Relaxed structures from a DFT study of interstitial O in amorphous In-Ga-Zn oxide (In:Ga:Zn = 3:2:1)

They can include metastable forms and reference structures, such as a clean host or a free molecule. Learned potentials proposed many of the starting structures, and made any amorphous part.

A periodic cell (Ga24In36O103Zn12, charge -1, net moment 1 μB), relaxed in r2SCAN:
175
Lattice="13.0751 0 0 0 13.0751 0 0 0 13.0751" pbc="T T T"
O 6.437 2.877 0.176
In 7.821 7.475 0.232
O 11.708 0.404 0.462
In 8.139 1.769 0.604
In 12.109 2.411 0.692
Zn 2.304 2.81 0.665
Zn 12.624 7.371 0.726
O 1.169 1.18 0.824
O 4.141 6.098 0.792
O 6.031 8.648 0.834
In 9.218 4.736 0.91
O 7.26 5.603 0.935
O 1.044 11.604 0.915
O 0.478 3.868 0.973
O 10.69 11.13 1.127
In 5.577 4.464 1.259
O 3.21 9.131 1.28
Ga 4.515 7.773 1.497
In 12.584 10.245 1.54
In 6.346 11.803 1.467
O 3.634 12.969 1.493
O 11.195 8.413 1.728
Ga 9.595 9.614 1.683
O 3.92 3.084 1.953
O 6.624 0.704 2.09
O 9.367 0.984 2.061
Ga 1.772 12.968 2.128
Zn 4.736 1.306 2.253
O 10.899 5.08 2.322
O 0.516 6.74 2.29
O 8.574 8.034 2.316
O 7.927 10.781 2.301
In 10.892 12.778 2.447
O 8.457 3.523 2.55
In 13.046 4.764 2.753
Ga 3.294 10.295 2.774
O 5.167 10.664 2.948
O 11.984 2.5 2.971
In 6.853 9 3.041
In 10.382 7 3.118
O 12.834 12.764 3.115
O 5.322 7.567 3.216
Zn 10.244 3.462 3.387
O 5.491 4.673 3.361
O 1.742 1.291 3.493
O 0.074 9.862 3.458
O 2.347 11.706 3.482
O 1.824 4.269 3.612
O 10.09 10.04 3.647
In 8.136 0.995 3.693
Ga 3.647 4.055 3.727
In 0.881 7.986 3.825
O 2.821 8.949 3.927
Zn 7.569 4.592 3.983
Ga 13.028 1.389 4.092
Zn 8.622 11.177 4.217
O 4.733 0.487 4.278
O 9.099 5.904 4.333
O 9.879 12.819 4.35
Ga 5.267 6.241 4.518
Ga 3.015 1.068 4.74
O 11.799 7.706 4.704
In 0.573 11.462 4.729
In 5.539 11.567 4.833
O 7.423 2.548 4.896
O 12.411 5.017 4.965
O 3.661 5.595 5.047
O 7.215 9.844 4.959
O 7.306 12.615 5.029
O 3.75 2.769 5.124
Ga 10.972 9.337 5.074
O 10.201 2.881 5.269
Zn 1.372 4.237 5.424
O 12.69 0.148 5.647
O 0.257 2.578 5.628
O 6.678 5.717 5.566
In 5.582 1.909 5.738
Ga 2.82 9.179 5.742
O 1.456 7.574 5.788
Ga 11.753 3.563 5.948
O 11.922 10.642 5.984
O 4.175 10.791 6.115
O 2.339 0.335 6.25
In 8.696 6.556 6.229
In 10.76 12.546 6.24
O 9.71 8.649 6.301
O 1.568 10.41 6.311
Ga 8.623 2.74 6.359
In 12.655 6.585 6.416
O 4.11 8.123 6.508
Ga 8.084 9.563 6.685
Zn 0.706 1.117 6.991
O 8.528 4.441 7.021
In 3.05 6.349 6.997
O 9.209 11.219 7.006
O 8.968 1.095 7.113
O 1.228 5.152 7.107
O 5.536 0.216 7.167
In 7.541 12.532 7.291
O 6.336 2.827 7.426
O 7.453 7.867 7.369
Zn 6.425 4.825 7.456
O 10.513 6.359 7.488
O 6.775 10.579 7.592
In 3.471 12.309 7.556
O 11.713 3.851 7.741
In 5.045 9.507 7.733
In 0.094 10.074 7.718
O 4.624 5.336 8.02
O 12.825 7.922 8.037
O 11.096 12.953 8.289
In 9.878 4.619 8.635
In 10.692 8.13 8.572
In 0.521 3.914 8.726
O 0.565 1.765 8.772
O 3.592 10.655 8.831
O 0.934 11.776 8.799
In 5.479 1.577 8.921
O 2.626 7.275 8.941
O 11.483 10.078 8.926
Ga 9.727 1.03 9.038
O 7.61 5.873 9.009
Zn 9.92 11.265 8.963
O 3.583 0.68 9.068
O 2.536 3.624 9.344
Ga 7.311 7.704 9.346
O 5.521 8.239 9.289
O 8.4 12.746 9.34
O 9.402 2.749 9.46
O 8.909 8.727 9.499
Ga 4.117 4.529 9.581
In 12.643 0.133 9.813
Ga 2.121 10.876 9.921
In 0.778 7.259 9.975
O 5.265 3.246 10.142
Ga 4.04 7.511 10.081
O 0.279 5.273 10.248
In 2.384 1.825 10.319
O 1.015 9.388 10.313
O 10.326 4.964 10.574
O 11.566 7.768 10.598
O 6.054 0.662 10.729
O 10.77 0.835 10.692
O 4.237 5.852 10.899
O 7.165 10.729 10.891
O 10.022 10.787 10.97
Ga 7.392 12.548 10.951
Zn 10.556 2.981 11.116
In 12.056 9.806 11.069
O 1.129 0.473 11.199
Ga 8.618 9.563 11.2
O 7.21 8.066 11.318
O 3.967 8.667 11.523
Ga 10.909 6.314 11.593
O 12.395 11.786 11.579
O 12.446 3.005 11.731
O 2.632 11.153 11.656
Zn 5.421 2.265 11.788
In 5.728 9.595 11.921
O 1.793 7.138 11.99
O 3.583 1.644 12.107
Ga 0.36 4.545 12.083
In 10.378 12.457 12.233
O 2.247 4.219 12.267
Ga 3.05 5.856 12.353
In 2.123 9.209 12.467
In 3.681 12.7 12.504
O 8.34 13.062 12.485
O 12.303 5.887 12.691
O 5.396 11.516 12.79
Ga 0.379 12.887 12.773
O 9.614 6.455 12.889
O 0.028 9.126 12.927
O 8.855 9.319 13.023
O 9.866 2.954 13.06

A periodic cell (Ga24In36O103Zn12, charge -1, net moment 1 μB), relaxed in HSE06:
175
Lattice="13.0751 0 0 0 13.0751 0 0 0 13.0751" pbc="T T T"
O 6.416 2.838 0.21
In 7.825 7.469 0.215
O 11.691 0.418 0.448
In 8.142 1.765 0.599
In 12.115 2.414 0.704
Zn 2.257 2.862 0.743
Zn 12.627 7.385 0.733
O 1.156 1.198 0.823
O 4.152 6.103 0.789
O 6.035 8.641 0.833
In 9.219 4.75 0.918
O 7.253 5.592 0.875
O 1.025 11.631 0.906
O 0.447 3.883 1.012
O 10.685 11.139 1.169
In 5.585 4.465 1.252
O 3.213 9.129 1.28
Ga 4.521 7.776 1.497
In 12.578 10.266 1.527
In 6.321 11.772 1.495
O 3.613 12.977 1.497
O 11.191 8.413 1.73
Ga 9.596 9.6 1.682
O 3.919 3.089 1.956
O 6.618 0.665 2.096
O 9.345 1.023 2.09
Ga 1.757 12.97 2.122
Zn 4.739 1.305 2.233
O 10.906 5.103 2.346
O 0.519 6.762 2.305
O 8.565 8.01 2.289
O 7.908 10.757 2.303
In 10.884 12.821 2.428
O 8.463 3.589 2.561
In 13.046 4.805 2.769
Ga 3.282 10.284 2.78
O 11.955 2.452 2.963
In 6.872 8.972 3.043
O 5.15 10.655 2.959
In 10.379 7.021 3.126
O 12.814 12.759 3.107
O 5.324 7.572 3.217
O 5.479 4.687 3.341
Zn 10.245 3.444 3.377
O 0.07 9.864 3.431
O 1.738 1.272 3.5
O 2.324 11.694 3.466
O 1.829 4.281 3.609
In 8.109 0.943 3.703
Ga 3.649 4.055 3.725
O 10.043 9.949 3.672
In 0.863 8.004 3.835
O 2.805 8.95 3.936
Zn 7.59 4.633 3.989
Ga 13.024 1.375 4.087
Zn 8.621 11.14 4.221
O 4.738 0.464 4.292
O 9.877 12.785 4.334
O 9.095 5.971 4.358
Ga 5.263 6.234 4.504
Ga 3.023 1.055 4.733
O 11.804 7.705 4.72
In 0.558 11.449 4.705
In 5.538 11.538 4.834
O 7.432 2.509 4.892
O 12.432 5.021 4.978
O 7.201 9.808 4.959
O 7.301 12.572 5.026
O 3.771 2.752 5.094
O 3.671 5.591 5.064
Ga 10.951 9.314 5.105
O 10.208 2.904 5.277
Zn 1.373 4.231 5.423
O 12.695 0.13 5.632
O 0.252 2.568 5.613
O 6.675 5.713 5.553
In 5.589 1.892 5.727
Ga 2.799 9.178 5.748
O 1.452 7.563 5.779
Ga 11.765 3.565 5.947
O 11.912 10.634 5.973
O 4.174 10.806 6.125
In 10.767 12.521 6.218
O 2.37 0.345 6.26
Ga 8.627 2.747 6.349
In 8.712 6.547 6.264
O 9.715 8.644 6.35
O 1.534 10.395 6.289
In 12.671 6.588 6.423
O 4.079 8.147 6.542
Ga 8.068 9.538 6.685
Zn 0.718 1.109 6.973
O 8.537 4.439 7.041
In 3.048 6.358 7.006
O 9.204 11.214 6.98
O 8.944 1.105 7.116
O 1.243 5.148 7.111
O 5.575 0.227 7.174
In 7.554 12.516 7.284
O 6.303 2.842 7.398
Zn 6.374 4.828 7.412
O 7.472 7.845 7.387
O 10.519 6.355 7.512
In 3.532 12.344 7.55
O 6.768 10.568 7.584
O 11.749 3.856 7.737
In 5.024 9.528 7.749
In 0.077 10.075 7.706
O 4.59 5.332 8.028
O 12.823 7.927 8.032
O 11.103 12.957 8.252
In 9.922 4.594 8.625
In 10.692 8.124 8.586
In 0.549 3.912 8.73
O 0.576 1.764 8.755
O 3.582 10.695 8.824
O 0.9 11.754 8.811
In 5.507 1.613 8.911
O 11.481 10.067 8.922
Zn 9.934 11.265 8.949
O 3.619 0.715 9.035
Ga 9.741 1.025 9.013
O 7.567 5.88 9.038
O 2.621 7.278 8.952
O 5.509 8.242 9.277
O 8.437 12.721 9.323
O 2.533 3.614 9.399
Ga 7.3 7.727 9.355
O 9.436 2.74 9.452
O 8.912 8.716 9.52
Ga 4.112 4.529 9.596
In 12.648 0.138 9.792
Ga 2.109 10.873 9.915
In 0.782 7.259 9.977
O 5.281 3.264 10.142
Ga 4.035 7.519 10.09
O 0.298 5.273 10.243
In 2.407 1.791 10.309
O 1.016 9.382 10.318
O 10.342 4.973 10.554
O 11.573 7.775 10.598
O 6.134 0.697 10.679
O 10.792 0.821 10.659
O 4.222 5.859 10.903
O 7.176 10.745 10.926
Ga 7.432 12.559 10.933
O 10.04 10.78 10.978
Zn 10.543 2.992 11.128
In 12.071 9.811 11.061
O 1.104 0.496 11.188
Ga 8.625 9.572 11.207
O 7.196 8.085 11.322
O 3.976 8.7 11.51
Ga 10.913 6.314 11.586
O 12.396 11.786 11.579
O 2.612 11.157 11.652
Zn 5.442 2.248 11.771
O 12.425 3.027 11.769
In 5.738 9.601 11.939
O 1.813 7.154 11.98
O 3.62 1.578 12.053
Ga 0.352 4.556 12.083
In 10.396 12.466 12.201
O 2.226 4.239 12.319
Ga 3.049 5.863 12.363
O 8.38 0.017 12.459
In 2.13 9.21 12.461
In 3.668 12.672 12.529
O 12.317 5.913 12.678
O 5.385 11.507 12.816
Ga 0.37 12.907 12.762
O 9.611 6.441 12.873
O 0.041 9.143 12.933
O 8.867 9.304 13.021
O 9.837 2.968 13.07

A periodic cell (Ga24In36O103Zn12, charge -2), relaxed in r2SCAN:
175
Lattice="13.0751 0 0 0 13.0751 0 0 0 13.0751" pbc="T T T"
O 6.438 2.862 0.203
In 7.816 7.474 0.196
O 11.699 0.405 0.448
In 8.156 1.766 0.573
In 12.162 2.406 0.674
Zn 2.324 2.807 0.661
Zn 12.609 7.366 0.743
O 1.16 1.183 0.83
O 4.142 6.096 0.812
O 6.027 8.649 0.824
In 9.217 4.763 0.935
O 7.247 5.605 0.897
O 1.04 11.601 0.918
O 0.495 3.893 0.974
O 10.679 11.139 1.157
In 5.592 4.462 1.295
O 3.21 9.127 1.286
Ga 4.521 7.773 1.508
In 12.572 10.239 1.546
In 6.327 11.758 1.453
O 3.638 12.96 1.481
O 11.184 8.409 1.736
Ga 9.586 9.597 1.656
O 3.93 3.07 1.957
O 6.637 0.665 2.058
O 9.399 1.106 2.098
Ga 1.779 12.963 2.129
Zn 4.745 1.287 2.262
O 0.51 6.751 2.309
O 8.557 8.018 2.263
O 7.936 10.771 2.277
O 10.878 5.109 2.373
In 10.9 12.828 2.424
O 8.444 3.619 2.603
In 13.029 4.776 2.758
Ga 3.294 10.281 2.786
O 12.029 2.491 2.928
In 6.868 8.978 3.045
O 5.166 10.657 2.952
O 12.838 12.774 3.111
In 10.351 7.036 3.18
O 5.325 7.56 3.233
Zn 10.256 3.366 3.31
O 5.466 4.681 3.387
O 1.768 1.276 3.502
O 0.087 9.863 3.45
O 2.351 11.701 3.481
O 1.81 4.257 3.609
In 8.095 0.96 3.671
Ga 3.633 4.055 3.73
O 10.046 9.931 3.681
In 0.866 7.984 3.86
O 2.816 8.938 3.937
Ga 13.053 1.399 4.093
Zn 7.622 4.672 4.072
Zn 8.64 11.167 4.184
O 4.764 0.501 4.275
O 9.884 12.778 4.313
O 9.017 6.087 4.434
Ga 5.24 6.24 4.557
O 11.804 7.722 4.741
In 0.568 11.459 4.722
Ga 3.042 1.053 4.752
In 5.564 11.562 4.844
O 7.441 2.511 4.9
O 7.215 9.887 4.927
O 12.405 5.01 4.97
O 7.322 12.62 5.035
O 3.741 2.77 5.127
O 3.623 5.59 5.057
Ga 10.941 9.326 5.142
O 10.313 2.748 5.175
Zn 1.367 4.258 5.428
O 12.706 0.15 5.645
O 0.28 2.578 5.629
O 6.631 5.693 5.623
In 5.586 1.978 5.768
O 1.442 7.568 5.816
Ga 2.84 9.187 5.752
Ga 11.759 3.556 5.96
O 11.917 10.657 5.985
O 4.186 10.756 6.095
In 10.761 12.577 6.23
O 2.379 0.322 6.271
Ga 8.757 2.688 6.252
O 1.567 10.408 6.298
In 8.571 6.58 6.399
In 12.611 6.571 6.444
O 9.71 8.687 6.413
O 4.112 8.089 6.489
Ga 8.078 9.66 6.675
O 8.649 4.352 6.872
Zn 0.741 1.115 6.984
In 3.013 6.345 7.011
O 9.211 11.267 7.01
O 9.036 1.083 7.093
O 1.187 5.143 7.127
O 5.524 0.265 7.159
O 7.272 8.084 7.276
In 7.545 12.608 7.29
O 6.261 2.874 7.49
O 10.533 6.359 7.486
O 6.732 10.711 7.536
Zn 6.439 4.851 7.575
In 3.522 12.266 7.56
In 5.162 9.415 7.679
In 0.101 10.069 7.71
O 11.654 3.812 7.751
O 12.834 7.933 8.05
O 4.58 5.354 8.058
O 11.109 12.955 8.293
In 10.69 8.14 8.554
In 0.453 3.898 8.74
In 9.714 4.657 8.654
O 7.774 5.892 8.726
O 0.562 1.742 8.769
O 3.626 10.582 8.799
O 0.959 11.745 8.807
In 5.449 1.582 8.946
O 2.61 7.289 8.943
O 11.497 10.088 8.929
Zn 9.932 11.279 8.945
O 3.583 0.614 9.113
Ga 9.751 1.05 9.055
Ga 7.333 7.602 9.248
O 2.491 3.603 9.332
O 5.542 8.198 9.308
O 8.404 12.781 9.341
O 9.363 2.747 9.501
O 8.889 8.705 9.451
Ga 4.059 4.524 9.596
In 12.659 0.103 9.803
Ga 2.167 10.828 9.899
In 0.772 7.261 9.98
Ga 4.038 7.5 10.067
O 5.184 3.231 10.183
In 2.376 1.811 10.315
O 0.312 5.274 10.262
O 1.026 9.377 10.339
O 10.419 4.948 10.535
O 11.564 7.769 10.597
O 10.796 0.837 10.695
O 6.057 0.671 10.755
O 4.213 5.851 10.908
O 7.165 10.731 10.866
O 10.009 10.78 10.941
Ga 7.394 12.549 10.942
Zn 10.571 3.005 11.112
In 12.056 9.795 11.064
O 1.114 0.473 11.208
Ga 8.605 9.536 11.151
O 7.222 8.053 11.293
O 3.953 8.663 11.509
Ga 10.915 6.304 11.582
O 2.632 11.148 11.644
O 12.389 11.77 11.588
O 12.471 3.012 11.727
Zn 5.402 2.267 11.822
In 5.733 9.568 11.876
O 1.781 7.131 12.02
O 3.564 1.632 12.119
Ga 0.377 4.56 12.09
In 10.382 12.441 12.21
O 2.264 4.217 12.271
Ga 3.054 5.863 12.374
In 2.117 9.204 12.472
In 3.691 12.686 12.488
O 8.354 13.056 12.481
O 12.299 5.886 12.701
O 5.394 11.489 12.766
Ga 0.379 12.875 12.774
O 9.605 6.443 12.858
O 0.019 9.125 12.935
O 8.875 9.318 12.984
O 9.864 2.981 13.065

A periodic cell (Ga24In36O103Zn12, charge -2), relaxed in HSE06:
175
Lattice="13.0751 0 0 0 13.0751 0 0 0 13.0751" pbc="T T T"
O 6.407 2.823 0.236
In 7.817 7.459 0.181
O 11.68 0.414 0.43
In 8.144 1.746 0.542
In 12.205 2.392 0.702
Zn 2.286 2.856 0.732
Zn 12.619 7.386 0.75
O 1.141 1.202 0.828
O 4.149 6.1 0.809
O 6.03 8.637 0.821
O 7.238 5.588 0.861
O 1.017 11.628 0.909
O 0.476 3.915 1.022
In 9.212 4.768 0.955
O 10.672 11.146 1.193
In 5.592 4.458 1.292
O 3.213 9.124 1.286
Ga 4.527 7.773 1.51
In 12.562 10.258 1.536
In 6.315 11.72 1.469
O 3.603 12.963 1.482
Ga 9.582 9.585 1.643
O 11.181 8.419 1.731
O 3.922 3.064 1.959
O 6.62 0.618 2.054
O 9.35 1.107 2.095
Ga 1.754 12.963 2.127
Zn 4.739 1.274 2.247
O 8.552 7.996 2.237
O 0.516 6.786 2.328
O 7.924 10.738 2.273
O 10.893 5.142 2.399
In 10.889 12.87 2.405
O 8.467 3.694 2.654
In 13.034 4.831 2.778
Ga 3.283 10.275 2.788
O 11.992 2.432 2.917
O 5.151 10.651 2.955
In 6.892 8.945 3.052
O 12.818 12.768 3.103
In 10.359 7.074 3.188
O 5.328 7.563 3.234
Zn 10.274 3.383 3.326
O 5.426 4.694 3.363
O 0.084 9.867 3.426
O 1.757 1.259 3.511
O 2.326 11.689 3.467
O 1.812 4.278 3.612
In 8.068 0.916 3.663
Ga 3.629 4.054 3.728
O 10.005 9.845 3.71
In 0.859 8.008 3.88
O 2.809 8.946 3.951
Ga 13.043 1.386 4.095
Zn 7.681 4.75 4.094
Zn 8.645 11.137 4.178
O 4.764 0.483 4.286
O 9.884 12.757 4.294
Ga 5.237 6.224 4.541
O 9.035 6.179 4.472
Ga 3.046 1.041 4.745
In 0.548 11.448 4.702
O 11.814 7.728 4.762
In 5.564 11.537 4.834
O 7.448 2.451 4.903
O 7.203 9.86 4.922
O 12.423 5.011 4.988
O 7.321 12.575 5.018
O 3.756 2.755 5.102
O 3.634 5.589 5.086
O 10.334 2.755 5.189
Ga 10.923 9.308 5.177
Zn 1.369 4.254 5.434
O 12.707 0.137 5.631
O 0.278 2.57 5.62
O 6.642 5.696 5.597
In 5.589 1.971 5.757
O 1.438 7.555 5.814
Ga 2.839 9.213 5.76
Ga 11.774 3.558 5.974
O 11.906 10.654 5.978
O 4.187 10.775 6.099
Ga 8.765 2.679 6.235
In 10.763 12.564 6.209
O 2.407 0.327 6.279
O 1.532 10.397 6.277
In 8.585 6.585 6.44
In 12.626 6.576 6.454
O 4.082 8.124 6.533
O 9.713 8.688 6.462
Ga 8.067 9.65 6.667
O 8.676 4.344 6.858
Zn 0.754 1.107 6.969
In 3.013 6.361 7.019
O 9.208 11.264 6.98
O 9.027 1.081 7.09
O 1.202 5.142 7.136
O 5.565 0.282 7.162
O 7.274 8.082 7.28
In 7.559 12.595 7.271
O 6.231 2.897 7.463
O 10.545 6.361 7.504
O 6.727 10.708 7.526
Zn 6.418 4.867 7.562
In 3.582 12.298 7.554
In 5.153 9.431 7.704
In 0.084 10.071 7.7
O 11.685 3.824 7.76
O 4.561 5.358 8.07
O 12.835 7.939 8.053
O 11.118 12.956 8.261
In 9.734 4.646 8.642
In 10.696 8.131 8.575
In 0.48 3.899 8.744
O 7.781 5.898 8.694
O 0.573 1.742 8.755
O 3.623 10.619 8.791
O 0.93 11.723 8.819
In 5.478 1.618 8.935
O 11.495 10.078 8.927
Zn 9.946 11.28 8.931
Ga 9.763 1.046 9.034
O 2.608 7.282 8.959
O 3.619 0.649 9.076
Ga 7.333 7.6 9.242
O 5.539 8.183 9.297
O 8.436 12.756 9.317
O 2.492 3.592 9.382
O 9.39 2.743 9.487
O 8.894 8.682 9.471
Ga 4.058 4.522 9.607
In 12.66 0.108 9.781
Ga 2.159 10.82 9.891
In 0.776 7.256 9.984
Ga 4.039 7.498 10.076
O 5.207 3.249 10.182
In 2.396 1.774 10.301
O 0.32 5.27 10.263
O 1.03 9.367 10.343
O 10.406 4.967 10.524
O 11.568 7.775 10.605
O 6.128 0.7 10.703
O 10.811 0.823 10.663
O 4.2 5.85 10.916
O 7.168 10.733 10.886
O 10.02 10.769 10.945
Ga 7.424 12.547 10.912
Zn 10.539 3.026 11.134
In 12.07 9.798 11.056
O 1.082 0.501 11.198
Ga 8.608 9.535 11.152
O 7.212 8.056 11.296
O 3.962 8.69 11.492
Ga 10.912 6.305 11.585
O 2.612 11.15 11.639
O 12.386 11.768 11.581
Zn 5.415 2.247 11.804
O 12.428 3.04 11.785
In 5.745 9.562 11.892
O 1.798 7.143 12.013
O 3.593 1.565 12.066
Ga 0.362 4.571 12.097
In 10.393 12.447 12.176
O 2.238 4.232 12.317
Ga 3.05 5.864 12.384
O 8.381 13.064 12.445
In 2.125 9.201 12.464
In 3.678 12.653 12.514
O 12.31 5.916 12.693
O 5.385 11.473 12.787
Ga 0.366 12.886 12.759
O 9.603 6.425 12.86
O 0.034 9.145 12.941
O 8.877 9.299 12.977
O 9.788 2.997 13.061
